Relaxed structures from a DFT study of these cases:
- C on O's site with added F near the interface of amorphous Al2O3 on amorphous InGaZnO4
- C on O's site near the interface of amorphous Al2O3 on amorphous InGaZnO4

They can include metastable forms and reference structures, such as a clean host or a free molecule. Learned potentials proposed many of the starting structures, and made any amorphous part.

A periodic cell (Al52CGa20In20O157Zn20, charge +2), relaxed in r2SCAN:
270
Lattice="11 0 0 0 11 0 0 0 25.6374" pbc="T T T"
Ga 8.253 3.72 0.311
O 7.577 9.483 0.261
O 0.254 9.915 0.278
In 2.57 3.945 0.5
Zn 6.865 0.247 0.57
O 5.682 7.187 0.628
Zn 3.595 0.487 0.669
Ga 5.698 5.311 1.062
O 8.974 5.294 1.053
In 10.944 6.125 1.129
In 3.566 7.505 1.091
O 1.374 7.698 1.133
In 9.403 9.062 1.115
O 5.902 3.241 1.17
O 3.845 5.377 1.356
O 3.116 2.186 1.593
O 9.035 2.628 1.613
Zn 10.933 2.881 1.645
O 3.35 9.74 1.57
O 0.43 0.973 1.774
Zn 1.483 9.616 1.838
O 5.639 0.277 2.13
O 0.911 4.448 2.171
Ga 5.78 2.049 2.508
O 9.692 7.47 2.566
O 8.881 10.47 2.651
O 6.441 5.57 2.857
Zn 8.494 5.715 2.908
Ga 10.454 0.276 3.143
O 4.407 7.709 3.1
Ga 2.88 1.96 3.375
In 4.429 9.885 3.396
Zn 8.794 2.775 3.518
O 0.475 9.682 3.527
O 1.167 6.69 3.732
O 7.11 1.906 3.8
O 4.619 2.654 3.852
Zn 5.029 4.659 3.913
Ga 1.382 4.831 3.933
Ga 10.821 7.918 3.975
O 3.012 0.303 4.109
O 9.299 4.464 4.241
In 6.18 7.353 4.246
O 1.686 2.933 4.331
Zn 2.99 7.093 4.287
O 6.19 9.437 4.428
In 7.668 10.893 4.395
O 10.037 1.413 4.513
O 3.252 5.14 4.548
Zn 1.735 10.12 4.978
O 8.023 6.922 5.091
O 3.102 8.794 5.184
Ga 5.77 2.293 5.414
O 6.253 4.106 5.461
Zn 0.063 2.781 5.56
O 0.81 4.756 5.819
O 10.79 8.055 5.79
O 8.876 10.088 5.926
In 8.309 4.986 5.961
O 6.791 0.939 6.092
O 5.221 6.76 6.076
In 2.765 3.863 6.237
O 4.164 2.163 6.503
Zn 0.391 6.406 6.656
In 8.826 8.149 6.74
O 1.073 10.627 6.754
In 4.08 8.216 6.918
In 10 0.369 7.092
Zn 2.774 0.804 7.061
O 1.461 2.4 7.107
O 9.693 2.513 7.108
Zn 5.592 5.141 7.084
O 9.52 6.164 7.383
O 4.385 10.281 7.4
O 1.954 7.439 7.57
In 6.515 10.719 7.714
O 7.351 4.514 7.833
Ga 1.05 9.058 7.771
O 3.993 4.413 7.859
O 7.088 8.684 7.933
Ga 4.393 2.637 8.421
O 10.338 8.921 8.444
O 8.406 0.347 8.537
In 7.995 2.561 8.48
O 6.043 1.777 8.626
In 0.207 3.023 8.671
Zn 8.56 5.558 9.026
O 3.306 1.097 9.066
O 4.309 8.135 9.067
Ga 3.945 10.118 9.242
O 10.891 0.985 9.284
O 2.091 9.624 9.296
Zn 2.524 7.292 9.494
O 9.433 3.821 9.608
In 6.334 8.012 9.747
Zn 1.589 0.382 9.92
O 1.601 3.835 9.953
Ga 10.261 8.039 10.072
O 6.351 5.947 10.223
O 8.645 7.161 10.165
O 5.597 10.273 10.162
O 4.48 3.255 10.257
O 0.753 7.003 10.412
In 9.327 0.255 10.483
Zn 5.956 1.352 10.536
O 7.89 1.771 10.725
Ga 4.974 4.937 10.925
O 3.513 6.251 10.946
Ga 2.827 2.852 11.024
O 9.977 9.468 11.308
O 1.956 1.33 11.549
In 1.221 5.281 11.488
In 9.116 3.153 11.636
Zn 7.77 6.472 11.792
O 3.371 9.368 11.943
Ga 4.088 7.626 12.033
O 5.892 8.01 12.071
O 5.121 1.283 12.233
Zn 5.032 10.388 12.308
O 2.807 4.085 12.389
O 10.753 4.08 12.353
O 7.927 4.692 12.423
O 10.008 1.23 12.582
C 5.448 4.338 12.843
Ga 0.861 1.274 13.004
Ga 9.825 8.988 13.103
O 8.33 7.86 13.16
Ga 2.191 9.19 13.37
Ga 5.765 2.379 13.523
O 0.53 8.247 13.454
O 3.24 7.286 13.61
O 5.43 5.296 13.669
Zn 3.154 5.267 13.802
O 1.053 5.609 13.806
Ga 6.676 8.406 13.79
O 7.623 2.5 13.911
O 1.403 10.795 13.93
O 6.207 10.178 13.952
Al 0.161 4.108 14.112
Al 8.026 4.249 14.107
O 0.992 2.573 14.251
O 9.489 10.057 14.547
In 9.18 1.178 14.754
Al 0.628 7.025 14.758
O 9.558 3.953 14.852
O 7.502 5.661 15.014
O 3.04 9.294 15.079
O 5.224 1.598 15.194
O 5.676 7.64 15.222
Al 6.076 0.036 15.521
Al 3.562 7.612 15.486
O 3.954 5.817 15.598
Al 5.751 5.76 15.61
O 10.111 7.292 15.588
Al 1.9 10.507 15.7
O 3.002 3.524 15.795
O 1.874 6.92 15.95
Al 9.774 9.067 16.033
O 7.708 0.416 16.128
Al 1.349 2.572 16.057
O 0.646 4.323 16.125
Al 8.544 6.591 16.166
O 2.244 1.092 16.276
O 10.485 1.942 16.345
Al 2.349 5.141 16.289
O 8.111 8.378 16.308
Al 4.522 2.812 16.351
O 0.414 9.724 16.377
O 5.772 4.121 16.473
Al 9.803 3.626 16.705
O 5.449 9.857 16.698
Al 6.43 8.305 16.898
O 8.044 2.866 17.199
O 8.912 5.182 17.189
O 6.679 6.431 17.273
O 3.938 7.783 17.357
Al 7.219 4.397 17.525
O 2.672 10.233 17.643
Al 7.835 1.202 17.73
O 4.279 2.026 17.887
Al 4.173 9.443 17.868
O 2.48 5.269 18.012
Al 2.597 1.135 18.141
O 1.48 2.634 18.057
Al 0.924 9.633 18.102
Al 2.702 6.971 18.404
O 10.268 3.537 18.516
O 6.437 0.571 18.611
O 1.329 8.017 18.611
O 10.136 9.142 18.553
O 9.281 0.851 18.698
Al 10.845 1.834 18.722
Al 1.086 4.348 18.735
O 6.649 8.553 18.665
O 0.831 0.261 18.839
O 0.043 5.794 18.878
Al 7.133 6.836 19.114
Al 9.376 5.099 19.209
O 7.385 4.796 19.256
O 8.872 6.896 19.293
Al 10.64 7.486 19.293
Al 5.1 1.576 19.452
O 4.502 9.421 19.639
Al 9.435 10.354 19.647
O 3.325 0.951 19.842
Al 6.333 10.017 19.798
O 3.414 6.808 20.002
O 5.901 6.439 20.327
O 5.976 2.854 20.422
O 1.808 4.284 20.406
O 0.41 1.959 20.473
O 7.951 10.207 20.486
Al 0.926 0.235 20.745
Al 6.114 4.67 20.774
Al 4.803 7.81 20.778
O 2.03 9.814 20.844
O 5.542 0.416 20.862
O 9.718 4.763 20.929
Al 3.716 10.543 20.938
O 0.064 7.516 21.014
Al 2.907 5.518 21.093
O 10.391 10.424 21.088
O 6.166 8.831 21.441
Al 1.255 3.023 21.534
O 4.34 4.6 21.614
Al 6.584 1.713 21.802
Al 0.013 5.821 21.828
Al 1.633 8.217 21.79
O 3.573 8.306 22.032
Al 7.572 9.646 22.125
O 8.257 2.37 22.234
O 1.779 6.322 22.184
O 7.164 4.892 22.275
Al 8.852 4.228 22.396
O 0.969 0.518 22.545
O 2.658 2.496 22.534
O 0.353 3.997 22.651
O 3.833 10.979 22.732
Al 4.12 3.414 22.916
Al 10.569 10.274 22.888
O 6.966 0.134 22.981
O 9.031 9.1 22.985
O 5.6 2.466 23.095
O 9.74 5.966 23.095
Al 2.442 0.881 23.334
O 0.74 8.902 23.287
O 5.003 6.47 23.547
Al 4.12 7.936 23.648
Al 6.555 5.787 23.692
Al 5.323 10.848 23.691
Al 9.248 7.49 23.773
Al 8.694 1.739 23.856
O 9.975 0.537 24.197
O 9.281 3.549 24.214
O 7.55 7.193 24.191
O 5.348 9.155 24.25
Al 0.065 3.926 24.355
O 4.054 3.526 24.682
O 2.805 8.051 24.775
O 2.136 0.518 24.987
Al 5.701 2.686 24.988
Al 1.025 8.409 25.021
O 5.161 0.858 25.141
O 6.666 4.622 25.069
O 7.477 1.956 25.151
O 0.999 5.135 25.205
O 10.244 7.678 25.237
Al 6.546 8.25 25.206
O 0.552 2.566 25.36
Al 0.435 0.739 25.532

A periodic cell (Al52CGa20In20O157Zn20), relaxed in r2SCAN:
270
Lattice="11 0 0 0 11 0 0 0 25.6374" pbc="T T T"
O 7.586 9.487 0.241
Ga 8.27 3.728 0.312
O 0.272 9.907 0.262
In 2.565 3.912 0.513
Zn 6.867 0.247 0.566
Zn 3.623 0.472 0.666
O 5.699 7.186 0.651
Ga 5.69 5.295 1.078
O 8.98 5.291 1.079
In 3.566 7.491 1.082
O 1.378 7.688 1.121
In 9.408 9.059 1.112
O 5.872 3.211 1.176
In 10.957 6.108 1.152
O 3.835 5.368 1.331
O 3.344 9.716 1.548
O 3.085 2.153 1.605
O 9.018 2.615 1.606
Zn 10.916 2.845 1.648
O 0.417 0.941 1.762
Zn 1.481 9.604 1.849
O 5.582 0.268 2.078
O 0.906 4.396 2.169
Ga 5.769 2.021 2.526
O 9.685 7.463 2.545
O 8.869 10.449 2.646
O 6.406 5.528 2.865
Zn 8.473 5.722 2.941
Ga 10.445 0.246 3.145
O 4.373 7.683 3.095
Ga 2.847 1.911 3.391
In 4.417 9.856 3.383
Zn 8.763 2.754 3.516
O 0.466 9.649 3.532
O 1.131 6.627 3.671
O 7.095 1.847 3.809
O 4.587 2.587 3.863
Zn 4.996 4.61 3.944
Ga 1.326 4.769 3.955
Ga 10.81 7.875 3.966
O 2.968 0.232 4.09
O 9.263 4.44 4.244
In 6.146 7.32 4.245
Zn 2.954 7.021 4.264
O 1.64 2.868 4.352
O 6.202 9.409 4.363
O 10.006 1.418 4.463
O 3.2 5.073 4.542
In 7.685 10.874 4.452
O 8.002 6.868 5.037
Zn 1.711 10.05 5.028
O 3.048 8.694 5.192
O 6.206 4.042 5.449
Ga 5.693 2.239 5.466
Zn 0.026 2.681 5.618
O 0.754 4.72 5.828
O 10.743 7.952 5.765
O 8.943 10.076 5.917
In 8.284 4.948 5.978
O 5.163 6.673 6.034
O 6.7 0.864 6.121
In 2.7 3.813 6.269
O 4.101 2.155 6.534
Zn 0.316 6.352 6.724
In 8.799 8.118 6.708
O 1.087 10.546 6.804
In 4.046 8.131 6.921
Zn 2.77 0.749 7.092
O 9.631 2.441 7.138
Zn 5.539 5.064 7.085
O 1.394 2.373 7.17
In 10.006 0.261 7.254
O 9.434 6.138 7.434
O 4.276 10.2 7.366
O 1.886 7.349 7.658
O 7.294 4.449 7.785
O 7.008 8.601 7.775
In 6.418 10.664 7.775
O 3.914 4.41 7.879
Ga 1.094 9.024 7.923
O 10.318 8.957 8.429
In 7.918 2.511 8.508
O 8.335 0.284 8.574
Ga 4.284 2.651 8.559
O 5.948 1.821 8.69
In 0.08 3.047 8.708
O 3.309 1.04 9.035
O 4.263 8.037 9.044
Zn 8.363 5.534 9.108
Ga 3.897 9.993 9.241
O 10.853 0.977 9.295
O 2.048 9.664 9.403
Zn 2.512 6.816 9.47
In 6.339 7.931 9.649
O 9.278 3.804 9.664
Zn 1.625 0.49 9.924
O 1.355 4.133 9.906
O 5.671 10.179 9.889
O 6.43 5.841 10.125
O 8.53 7.291 10.124
Ga 10.187 8.092 10.08
O 4.217 3.348 10.357
O 0.611 6.975 10.41
In 9.303 0.252 10.54
Zn 5.902 1.117 10.531
O 7.794 1.688 10.709
O 3.662 6.185 10.886
Ga 5.125 4.872 11.05
Ga 2.527 3.24 11.101
O 10.017 9.487 11.328
O 1.865 1.56 11.482
In 0.522 5.304 11.614
In 8.827 3.118 11.731
Zn 7.793 6.658 11.874
Ga 4.159 7.579 11.948
O 3.447 9.344 11.895
O 5.986 7.885 12.095
O 5.069 1.198 12.204
O 10.719 3.498 12.362
O 2.156 4.314 12.54
O 8.481 5.023 12.46
O 9.92 0.948 12.607
Zn 4.76 10.457 12.721
Ga 0.756 1.31 12.902
C 5.266 4.321 12.959
O 8.399 8.079 13.21
Ga 9.868 9.232 13.191
Ga 2.198 9.076 13.296
Ga 5.681 2.458 13.373
Zn 3.548 5.078 13.542
O 3.245 7.263 13.499
O 0.501 8.316 13.509
O 7.595 2.627 13.611
O 0.12 5.688 13.698
O 1.541 10.814 13.731
O 6.194 5.033 13.804
Ga 6.719 8.456 13.803
O 6.194 10.207 14.015
Al 0.029 3.98 14.134
Al 7.947 4.464 14.056
O 0.78 2.374 14.37
In 9.19 1.337 14.738
Al 0.465 7.013 14.742
O 9.575 10.193 14.73
O 9.405 3.681 14.931
O 3.097 9.292 15.004
O 5.28 1.656 15.138
O 7.776 5.837 15.174
O 5.751 7.66 15.223
O 4.081 5.795 15.449
Al 3.59 7.563 15.36
Al 5.902 5.763 15.474
Al 1.94 10.568 15.49
Al 6.111 0.116 15.55
O 1.909 6.809 15.685
O 3.045 3.487 15.753
O 10.23 7.435 15.895
O 0.678 4.31 15.988
O 7.718 0.588 16.12
Al 1.385 2.556 16.081
Al 2.434 5.122 16.132
O 2.311 1.07 16.245
Al 9.865 9.195 16.244
Al 4.614 2.877 16.298
O 0.579 9.804 16.34
Al 8.661 6.727 16.377
O 8.163 8.509 16.407
O 5.85 4.193 16.501
O 10.554 1.944 16.605
O 5.511 9.889 16.709
Al 9.793 3.617 16.765
Al 6.487 8.331 16.896
O 8.072 2.946 17.344
O 9.016 5.215 17.29
O 3.921 7.791 17.28
O 6.785 6.49 17.352
Al 7.262 4.51 17.558
O 2.811 10.305 17.745
Al 7.868 1.265 17.761
O 4.379 2.069 17.841
O 2.495 5.296 17.882
Al 4.246 9.422 17.858
O 1.597 2.661 18.032
Al 1.091 9.707 18.033
Al 2.713 1.168 18.094
Al 2.736 6.968 18.352
O 10.177 9.207 18.399
O 10.385 3.595 18.549
O 1.386 8.062 18.545
O 6.481 0.592 18.625
Al 10.896 1.84 18.591
O 9.296 0.879 18.727
Al 1.16 4.363 18.703
O 6.636 8.584 18.691
O 0.863 0.273 18.826
O 0.146 5.843 18.926
Al 9.461 5.148 19.189
Al 7.183 6.885 19.151
O 8.945 6.974 19.249
Al 10.716 7.546 19.225
O 7.427 4.878 19.309
Al 5.16 1.631 19.429
Al 9.485 10.365 19.6
O 4.538 9.445 19.659
O 3.4 1.036 19.826
Al 6.369 10.057 19.796
O 3.457 6.812 19.95
O 0.451 1.978 20.424
O 6.022 2.902 20.422
O 1.887 4.288 20.374
O 5.95 6.497 20.382
O 8.005 10.174 20.463
Al 0.946 0.266 20.707
Al 6.171 4.718 20.785
Al 4.828 7.857 20.764
O 2.088 9.864 20.84
O 5.594 0.462 20.862
O 9.741 4.829 20.917
Al 3.758 10.621 20.896
O 0.103 7.602 20.965
Al 2.945 5.544 21.069
O 10.433 10.409 21.052
Al 1.277 3.043 21.493
O 6.174 8.884 21.479
O 4.374 4.639 21.628
Al 6.614 1.758 21.798
Al 0.02 5.895 21.77
Al 1.668 8.257 21.77
O 3.583 8.257 22.03
O 1.778 6.334 22.133
Al 7.611 9.671 22.113
O 8.293 2.392 22.229
O 7.212 4.908 22.298
Al 8.913 4.25 22.392
O 0.983 0.533 22.523
O 2.675 2.514 22.52
O 0.339 3.978 22.626
O 3.861 10.993 22.706
Al 4.136 3.435 22.912
Al 10.601 10.284 22.861
O 7.007 0.156 22.98
O 9.059 9.112 22.977
O 5.626 2.5 23.09
O 9.781 6.007 23.072
Al 2.461 0.891 23.312
O 0.767 8.914 23.276
O 5.03 6.462 23.605
Al 4.135 7.921 23.649
Al 6.584 5.781 23.716
Al 5.351 10.84 23.663
Al 9.264 7.508 23.775
Al 8.707 1.744 23.851
O 9.993 0.542 24.179
O 9.301 3.567 24.221
O 7.574 7.193 24.204
O 5.353 9.153 24.25
Al 0.093 3.915 24.34
O 4.055 3.514 24.682
O 2.811 8.035 24.763
O 2.159 0.517 24.966
Al 5.707 2.679 24.991
Al 1.033 8.404 25.015
O 5.173 0.853 25.107
O 7.488 1.961 25.143
O 6.678 4.617 25.094
O 1.007 5.125 25.207
O 10.257 7.677 25.235
Al 6.549 8.244 25.211
O 0.567 2.554 25.355
Al 0.458 0.726 25.521

A periodic cell (Al52CGa20In20O157Zn20, charge -1, net moment 1 μB), relaxed in r2SCAN:
270
Lattice="11 0 0 0 11 0 0 0 25.6374" pbc="T T T"
O 7.6 9.481 0.239
Ga 8.305 3.737 0.326
O 0.296 9.918 0.262
In 2.584 3.943 0.5
Zn 6.919 0.24 0.659
Zn 3.588 0.522 0.686
O 5.735 7.184 0.671
Ga 5.711 5.295 1.089
O 8.988 5.312 1.094
In 3.6 7.509 1.083
O 1.408 7.711 1.128
In 9.432 9.088 1.091
O 5.878 3.217 1.187
In 10.965 6.136 1.161
O 3.856 5.383 1.313
O 3.102 2.194 1.626
O 9.081 2.644 1.621
O 3.373 9.779 1.577
Zn 10.983 2.88 1.657
O 0.419 0.964 1.767
Zn 1.502 9.63 1.85
O 0.938 4.457 2.169
O 5.778 0.275 2.283
O 9.679 7.509 2.54
Ga 5.829 2.083 2.576
O 8.847 10.548 2.555
O 6.42 5.535 2.873
Zn 8.473 5.775 2.962
Ga 10.423 0.282 3.148
O 4.353 7.688 3.087
Ga 2.874 1.998 3.422
Zn 8.871 2.816 3.535
O 0.448 9.693 3.503
In 4.351 9.868 3.458
O 1.122 6.697 3.684
O 7.18 2.01 3.833
O 4.623 2.652 3.888
Zn 5.022 4.668 3.991
Ga 1.362 4.848 3.956
Ga 10.789 7.936 3.967
O 2.945 0.321 4.111
O 1.647 2.969 4.332
O 9.349 4.508 4.254
Zn 2.944 7.088 4.289
In 6.091 7.316 4.295
In 7.502 10.906 4.263
O 6.119 9.385 4.416
O 10.103 1.429 4.54
O 3.225 5.146 4.549
O 7.968 6.873 5.033
Zn 1.668 10.142 5.02
O 3.034 8.808 5.128
Ga 5.711 2.373 5.523
O 6.191 4.176 5.533
Zn 0.101 2.881 5.621
O 8.842 10.088 5.665
O 10.694 8.06 5.757
O 0.835 4.857 5.856
O 6.613 0.875 6.007
In 8.299 4.951 5.977
O 5.061 6.778 6.079
In 2.772 3.989 6.345
O 4.116 2.279 6.561
Zn 0.313 6.478 6.736
In 8.731 8.207 6.668
O 0.919 10.687 6.72
In 9.863 0.496 6.782
O 9.684 2.624 7.045
In 3.93 8.253 6.951
Zn 2.732 0.869 7.079
O 1.465 2.485 7.137
Zn 5.635 5.346 7.339
O 4.168 10.35 7.324
O 9.438 6.218 7.39
O 1.797 7.599 7.59
In 6.386 10.784 7.733
O 7.413 4.41 7.8
O 7.005 8.749 7.783
Ga 0.85 9.203 7.856
O 3.963 4.473 7.992
O 8.412 0.384 8.345
In 8.025 2.54 8.543
Ga 4.351 2.685 8.542
O 10.13 8.894 8.451
O 6.01 1.87 8.652
In 0.19 3.056 8.733
Zn 8.517 5.498 9.028
O 3.288 1.133 9.072
O 4.181 8.28 9.067
O 10.921 1.012 9.217
O 5.883 6.086 9.2
Ga 3.854 10.171 9.229
O 1.932 9.712 9.339
Zn 2.228 7.55 9.581
O 9.423 3.811 9.662
In 6.29 8.112 9.662
O 5.666 10.363 9.825
Zn 1.592 0.524 9.991
O 1.571 3.939 9.976
Ga 9.936 7.919 10.046
O 8.276 7.063 10.191
In 9.388 0.171 10.342
Ga 4.646 5.284 10.28
O 4.426 3.419 10.37
O 0.425 6.924 10.357
Zn 6.011 1.265 10.558
O 7.929 1.676 10.614
O 3.148 6.367 10.77
Ga 2.755 3.054 11.144
O 9.734 9.341 11.236
O 2.124 1.403 11.59
In 1.045 5.342 11.61
In 9.116 2.954 11.742
O 3.397 9.325 11.811
O 5.417 5.912 11.923
Zn 7.47 6.335 11.967
Ga 4.217 7.465 11.972
O 5.902 8.446 11.976
O 10.135 0.948 12.282
O 5.235 1.162 12.268
O 10.947 3.603 12.32
Zn 5.021 10.284 12.416
O 2.624 4.217 12.547
O 8.204 4.67 12.463
Ga 0.868 1.219 12.9
Ga 9.793 8.964 13.054
O 8.317 7.796 13.192
Ga 2.276 9.074 13.288
Zn 4.19 4.736 13.383
O 0.513 8.273 13.423
O 3.235 7.328 13.5
Ga 5.951 2.139 13.632
O 7.896 2.174 13.645
O 0.406 5.63 13.648
Ga 6.705 8.421 13.796
O 1.518 10.741 13.813
C 5.836 4.004 14.025
Al 0.048 3.967 14.113
Al 7.843 4.132 14.108
O 6.276 10.168 14.082
O 0.689 2.281 14.373
O 9.528 10.056 14.516
Al 0.556 6.988 14.678
In 9.343 1.173 14.821
O 9.431 3.716 14.919
O 7.615 5.659 15.088
O 3.062 9.224 15.093
O 5.729 7.532 15.18
Al 3.596 7.492 15.333
O 5.376 1.469 15.361
Al 5.807 5.505 15.434
O 4.034 5.726 15.428
Al 1.896 10.46 15.563
O 1.903 6.785 15.747
O 10.16 7.327 15.685
Al 6.223 10.945 15.663
O 3.042 3.371 15.787
O 0.688 4.238 15.973
Al 9.782 9.078 16.006
Al 1.383 2.495 16.083
Al 2.447 5.05 16.078
O 7.862 0.375 16.23
Al 8.597 6.594 16.221
O 2.232 0.981 16.291
O 8.129 8.393 16.329
Al 4.606 2.773 16.37
O 0.43 9.743 16.363
O 10.524 1.887 16.607
Al 9.79 3.587 16.74
O 5.733 4.146 16.742
O 5.522 9.755 16.766
Al 6.454 8.181 16.91
O 8.055 2.891 17.288
O 9.015 5.182 17.259
O 3.964 7.692 17.3
O 6.842 6.415 17.39
Al 7.257 4.463 17.598
O 2.733 10.193 17.743
Al 7.895 1.217 17.791
Al 4.193 9.341 17.846
O 4.301 1.957 17.902
O 2.487 5.217 17.853
Al 2.645 1.068 18.133
O 1.56 2.598 18.056
Al 0.981 9.616 18.068
Al 2.729 6.887 18.321
O 10.361 3.549 18.54
O 1.378 7.976 18.55
O 6.481 0.559 18.638
Al 10.888 1.804 18.629
O 10.204 9.133 18.598
Al 1.171 4.309 18.699
O 6.705 8.521 18.71
O 0.859 0.227 18.846
O 9.3 0.863 18.801
O 0.156 5.773 18.981
Al 9.469 5.081 19.226
Al 7.232 6.839 19.171
O 7.478 4.778 19.349
Al 10.719 7.48 19.299
O 8.969 6.881 19.363
Al 5.122 1.552 19.455
O 4.549 9.38 19.644
Al 9.483 10.34 19.671
Al 6.38 9.998 19.777
O 3.349 0.935 19.886
O 3.463 6.754 19.936
O 1.924 4.235 20.371
O 5.961 6.423 20.361
O 0.462 1.943 20.455
O 5.997 2.831 20.452
O 7.99 10.172 20.506
Al 0.97 0.227 20.729
Al 4.844 7.792 20.733
Al 6.182 4.655 20.78
O 5.577 0.386 20.876
O 2.077 9.793 20.874
Al 3.763 10.52 20.935
O 9.771 4.734 20.96
O 0.116 7.528 21.034
Al 2.969 5.497 21.066
O 10.434 10.415 21.113
Al 1.319 3.003 21.5
O 6.191 8.802 21.481
O 4.399 4.603 21.649
Al 6.606 1.684 21.811
Al 0.06 5.81 21.811
Al 1.678 8.198 21.79
O 3.615 8.229 22.018
Al 7.598 9.624 22.136
O 1.828 6.29 22.156
O 8.278 2.35 22.253
O 7.205 4.87 22.311
Al 8.886 4.201 22.401
O 2.716 2.468 22.523
O 1.009 0.502 22.551
O 0.441 3.978 22.647
O 3.878 10.939 22.757
Al 4.164 3.394 22.923
Al 10.617 10.263 22.89
O 7.002 0.115 23.007
O 9.065 9.088 23.001
O 5.631 2.425 23.127
O 9.807 5.956 23.108
Al 2.486 0.863 23.324
O 0.782 8.886 23.296
O 5.042 6.441 23.639
Al 4.163 7.91 23.642
Al 6.596 5.762 23.723
Al 5.364 10.828 23.728
Al 9.293 7.477 23.776
Al 8.712 1.723 23.873
O 10.007 0.535 24.206
O 9.322 3.542 24.214
O 7.597 7.168 24.207
Al 0.109 3.934 24.34
O 5.379 9.129 24.263
O 4.08 3.492 24.693
O 2.845 8.051 24.77
O 2.165 0.534 24.984
Al 5.729 2.655 25.023
Al 1.062 8.404 25.025
O 6.708 4.602 25.104
O 5.203 0.821 25.202
O 7.512 1.95 25.182
O 1.013 5.15 25.213
O 10.278 7.677 25.244
Al 6.579 8.224 25.215
O 0.591 2.577 25.36
Al 0.461 0.746 25.528
